Relaxed structures: Fd-3m Ge(100) on P42/mnm MgH2(100)

5 cells of Ge(100) on 6 of MgH2(100), with [031] along [010]; the film is strained by +0.2% and −0.1% in the plane and +0.0% along its normal. The learned potential PET-MAD placed the film on the substrate, for up to three pairs of terminations. DFT then relaxed up to 6 Å on each side of the interface, with the rest of the substrate held and the rest of the film rigid, and the same atoms of each slab alone.

The interface (Ge80H118Mg54), relaxed in r2SCAN+rVV10:
252
Lattice="0 8.9351 0 -8.9631 0 0 0 0 57.6" pbc="T T F"
H -7.473 0.658 7.165
H -4.485 0.658 7.165
H -1.498 0.658 7.165
H -7.473 5.125 7.165
H -4.485 5.125 7.165
H -1.498 5.125 7.165
Mg -5.978 0.104 8.131
Mg -2.99 0.104 8.131
Mg -0.003 0.104 8.131
Mg -5.978 4.572 8.131
Mg -2.99 4.572 8.131
Mg -0.003 4.572 8.131
H -7.471 3.487 8.964
H -4.484 3.487 8.964
H -1.496 3.487 8.964
H -7.471 7.955 8.964
H -4.484 7.955 8.964
H -1.496 7.955 8.964
H -5.975 1.291 9.592
H -2.987 1.291 9.592
H 0.001 1.291 9.592
H -5.975 5.758 9.592
H -2.987 5.758 9.592
H 0.001 5.758 9.592
Mg -7.467 2.234 10.404
Mg -4.48 2.234 10.404
Mg -1.492 2.234 10.404
Mg -7.467 6.702 10.404
Mg -4.48 6.702 10.404
Mg -1.492 6.702 10.404
H -8.961 3.107 11.273
H -5.974 3.107 11.273
H -2.986 3.107 11.273
H -8.961 7.575 11.273
H -5.974 7.575 11.273
H -2.986 7.575 11.273
H -7.468 0.877 11.774
H -4.481 0.877 11.774
H -1.493 0.877 11.774
H -7.468 5.345 11.774
H -4.481 5.345 11.774
H -1.493 5.345 11.774
Mg -5.975 0 12.624
Mg -2.988 0 12.624
Mg 0 0 12.624
Mg -5.975 4.468 12.624
Mg -2.988 4.468 12.624
Mg 0 4.468 12.624
H -7.469 3.596 13.496
H -4.482 3.596 13.496
H -1.494 3.596 13.496
H -7.469 8.063 13.496
H -4.482 8.063 13.496
H -1.494 8.063 13.496
H -5.975 1.362 13.986
H -2.988 1.362 13.986
H 0 1.362 13.986
H -5.975 5.829 13.986
H -2.988 5.829 13.986
H 0 5.829 13.986
Mg -7.469 2.234 14.858
Mg -4.482 2.234 14.858
Mg -1.494 2.234 14.858
Mg -7.469 6.701 14.858
Mg -4.482 6.701 14.858
Mg -1.494 6.701 14.858
H -5.975 3.106 15.73
H -2.988 3.106 15.73
H 0 3.106 15.73
H -5.975 7.573 15.73
H -2.988 7.573 15.73
H 0 7.573 15.73
H -7.469 0.872 16.22
H -4.482 0.872 16.22
H -1.494 0.872 16.22
H -7.469 5.34 16.22
H -4.482 5.34 16.22
H -1.494 5.34 16.22
Mg -5.975 0 17.092
Mg -2.988 0 17.092
Mg 0 0 17.092
Mg -5.975 4.468 17.092
Mg -2.988 4.468 17.092
Mg 0 4.468 17.092
H -7.469 3.596 17.964
H -4.482 3.596 17.964
H -1.494 3.596 17.964
H -7.469 8.063 17.964
H -4.482 8.063 17.964
H -1.494 8.063 17.964
H -5.975 1.362 18.453
H -2.988 1.362 18.453
H 0 1.362 18.453
H -5.975 5.829 18.453
H -2.988 5.829 18.453
H 0 5.829 18.453
Mg -7.469 2.234 19.325
Mg -4.482 2.234 19.325
Mg -1.494 2.234 19.325
Mg -7.469 6.701 19.325
Mg -4.482 6.701 19.325
Mg -1.494 6.701 19.325
H -5.975 3.106 20.198
H -2.988 3.106 20.198
H 0 3.106 20.198
H -5.975 7.573 20.198
H -2.988 7.573 20.198
H 0 7.573 20.198
H -7.469 0.872 20.687
H -4.482 0.872 20.687
H -1.494 0.872 20.687
H -7.469 5.34 20.687
H -4.482 5.34 20.687
H -1.494 5.34 20.687
Mg -5.969 4.494 21.538
Mg 0 4.482 21.546
Mg -2.997 4.482 21.554
Mg -5.971 8.905 21.561
Mg -2.986 8.926 21.587
Mg -0.005 8.925 21.581
H -7.441 3.625 22.375
H -4.505 3.608 22.4
H -1.507 3.639 22.417
H -7.45 8.044 22.481
H -4.49 8.05 22.512
H -1.499 8.031 22.468
H -0.023 1.411 22.843
H -5.952 1.353 22.886
H -3.012 1.383 22.901
H -8.944 5.825 22.915
H -5.949 5.805 23
H -3.02 5.816 22.953
Mg -4.508 2.24 23.724
Mg -7.461 2.264 23.652
Mg -1.511 2.386 23.812
Mg -1.479 6.639 23.844
Mg -7.466 6.641 23.863
Mg -4.47 6.641 23.913
H -8.854 3.109 24.541
H -3.144 3.114 24.597
H -5.979 3.037 24.715
H -2.98 7.535 24.745
H -8.921 7.564 24.695
H -7.449 0.836 24.907
H -1.517 0.885 24.862
H -5.968 7.54 24.868
H -1.504 5.145 25.036
H -4.485 0.827 25.314
H -7.499 5.333 25.257
H -4.466 5.297 25.448
Mg -0.03 0.211 25.793
Mg -2.83 0.083 25.94
Mg -6.093 0.143 25.988
Mg -2.89 4.241 26.11
Mg -0.067 4.221 26.105
Mg -6.067 4.326 26.199
H -1.507 2.941 26.361
H -1.327 8.357 26.734
H -7.559 3.567 27.011
H -6.248 6.414 27.234
H -3.534 7.901 27.344
H -3.789 1.535 27.762
Ge -7.742 0.348 28.243
Ge -4.537 2.891 28.153
Ge -1.42 5.342 28.285
Ge -6.666 7.005 28.649
Ge -2.607 7.54 28.644
Ge -6.315 1.883 29.598
Ge -0.905 0.115 29.656
Ge -2.824 3.829 29.682
Ge -8.368 5.595 29.731
Ge -4.633 7.283 29.977
Ge -1.855 1.99 31.019
Ge -7.351 3.694 30.987
Ge -5.443 0.255 31.226
Ge -3.798 5.418 31.262
Ge -0.15 7.341 31.253
Ge -0.12 2.844 32.516
Ge -3.62 1.108 32.551
Ge -5.623 4.569 32.561
Ge -1.973 6.401 32.586
Ge -7.271 8.242 32.581
Ge -8.201 1.061 33.971
Ge -4.615 2.848 33.971
Ge -1.03 4.635 33.971
Ge -6.408 6.422 33.971
Ge -2.823 8.209 33.971
Ge -1.03 0.168 35.384
Ge -6.408 1.955 35.384
Ge -2.823 3.742 35.384
Ge -8.2 5.529 35.384
Ge -4.615 7.316 35.384
Ge -5.512 0.168 36.801
Ge -1.926 1.955 36.801
Ge -7.304 3.742 36.801
Ge -3.719 5.529 36.801
Ge -0.134 7.316 36.801
Ge -3.719 1.062 38.214
Ge -0.134 2.849 38.214
Ge -5.511 4.636 38.214
Ge -1.926 6.423 38.214
Ge -7.304 8.21 38.214
Ge -8.201 1.061 39.631
Ge -4.615 2.848 39.631
Ge -1.03 4.635 39.631
Ge -6.408 6.422 39.631
Ge -2.823 8.209 39.631
Ge -1.03 0.168 41.044
Ge -6.408 1.955 41.044
Ge -2.823 3.742 41.044
Ge -8.2 5.529 41.044
Ge -4.615 7.316 41.044
Ge -5.512 0.168 42.461
Ge -1.926 1.955 42.461
Ge -7.304 3.742 42.461
Ge -3.719 5.529 42.461
Ge -0.134 7.316 42.461
Ge -3.719 1.062 43.873
Ge -0.134 2.849 43.873
Ge -5.511 4.636 43.873
Ge -1.926 6.423 43.873
Ge -7.304 8.21 43.873
Ge -8.196 1.063 45.291
Ge -4.611 2.85 45.291
Ge -1.026 4.638 45.291
Ge -6.403 6.425 45.291
Ge -2.818 8.211 45.291
Ge -1.023 0.167 46.71
Ge -6.401 1.954 46.71
Ge -2.816 3.741 46.71
Ge -8.194 5.528 46.71
Ge -4.609 7.315 46.71
Ge -5.504 0.167 48.12
Ge -1.919 1.954 48.12
Ge -7.296 3.741 48.12
Ge -3.711 5.528 48.12
Ge -0.126 7.315 48.12
Ge -3.713 1.067 49.495
Ge -0.127 2.854 49.495
Ge -5.505 4.641 49.495
Ge -1.92 6.428 49.495
Ge -7.298 8.215 49.495
H -3.193 0.003 50.445
H -7.834 0.35 50.429
H -8.57 1.79 50.445
H -4.249 2.137 50.429
H -4.985 3.577 50.445
H -0.664 3.924 50.429
H -1.4 5.364 50.445
H -6.042 5.711 50.429
H -6.778 7.151 50.445
H -2.456 7.498 50.429

The strained slab of Fd-3m Ge(100) alone (Ge80H10), relaxed in r2SCAN+rVV10:
90
Lattice="0 8.9351 0 -8.9631 0 0 0 0 35.84" pbc="T T F"
Ge -1.257 5.145 6.754
Ge -6.221 5.888 6.759
Ge -8.659 1.902 7.058
Ge -2.397 7.294 7.505
Ge -5.103 3.795 7.576
Ge -0.908 0.143 8.316
Ge -6.542 1.949 8.326
Ge -2.762 3.886 8.328
Ge -8.224 5.544 8.283
Ge -4.719 7.189 8.307
Ge -5.501 0.168 9.698
Ge -1.961 1.969 9.693
Ge -7.437 3.79 9.818
Ge -0.015 7.318 9.808
Ge -3.715 5.554 9.903
Ge -3.736 1.068 11.16
Ge -0.206 2.825 11.219
Ge -5.571 4.64 11.221
Ge -1.863 6.46 11.221
Ge -7.25 8.258 11.223
Ge -8.211 1.075 12.626
Ge -4.626 2.862 12.626
Ge -1.04 4.649 12.626
Ge -6.418 6.436 12.626
Ge -2.833 8.223 12.626
Ge -1.04 0.182 14.039
Ge -6.418 1.969 14.039
Ge -2.833 3.756 14.039
Ge -8.211 5.543 14.039
Ge -4.625 7.33 14.039
Ge -5.522 0.182 15.456
Ge -1.937 1.969 15.456
Ge -7.315 3.756 15.456
Ge -3.729 5.543 15.456
Ge -0.144 7.33 15.456
Ge -3.729 1.076 16.869
Ge -0.144 2.863 16.869
Ge -5.522 4.65 16.869
Ge -1.936 6.437 16.869
Ge -7.314 8.224 16.869
Ge -8.211 1.075 18.286
Ge -4.626 2.862 18.286
Ge -1.04 4.649 18.286
Ge -6.418 6.436 18.286
Ge -2.833 8.223 18.286
Ge -1.04 0.182 19.698
Ge -6.418 1.969 19.698
Ge -2.833 3.756 19.698
Ge -8.211 5.543 19.698
Ge -4.625 7.33 19.698
Ge -5.522 0.182 21.116
Ge -1.937 1.969 21.116
Ge -7.315 3.756 21.116
Ge -3.729 5.543 21.116
Ge -0.144 7.33 21.116
Ge -3.729 1.076 22.528
Ge -0.144 2.863 22.528
Ge -5.522 4.65 22.528
Ge -1.936 6.437 22.528
Ge -7.314 8.224 22.528
Ge -8.206 1.077 23.946
Ge -4.621 2.864 23.946
Ge -1.036 4.651 23.946
Ge -6.414 6.438 23.946
Ge -2.829 8.225 23.946
Ge -1.034 0.181 25.365
Ge -6.412 1.968 25.365
Ge -2.826 3.755 25.365
Ge -8.204 5.542 25.365
Ge -4.619 7.329 25.365
Ge -5.514 0.181 26.775
Ge -1.929 1.968 26.775
Ge -7.307 3.755 26.775
Ge -3.721 5.542 26.775
Ge -0.136 7.329 26.775
Ge -3.723 1.081 28.15
Ge -0.138 2.868 28.15
Ge -5.516 4.655 28.15
Ge -1.93 6.442 28.15
Ge -7.308 8.229 28.15
H -3.203 0.016 29.1
H -7.844 0.364 29.084
H -8.581 1.804 29.1
H -4.259 2.151 29.084
H -4.996 3.591 29.1
H -0.674 3.938 29.084
H -1.41 5.378 29.1
H -6.052 5.725 29.084
H -6.788 7.165 29.1
H -2.467 7.512 29.084
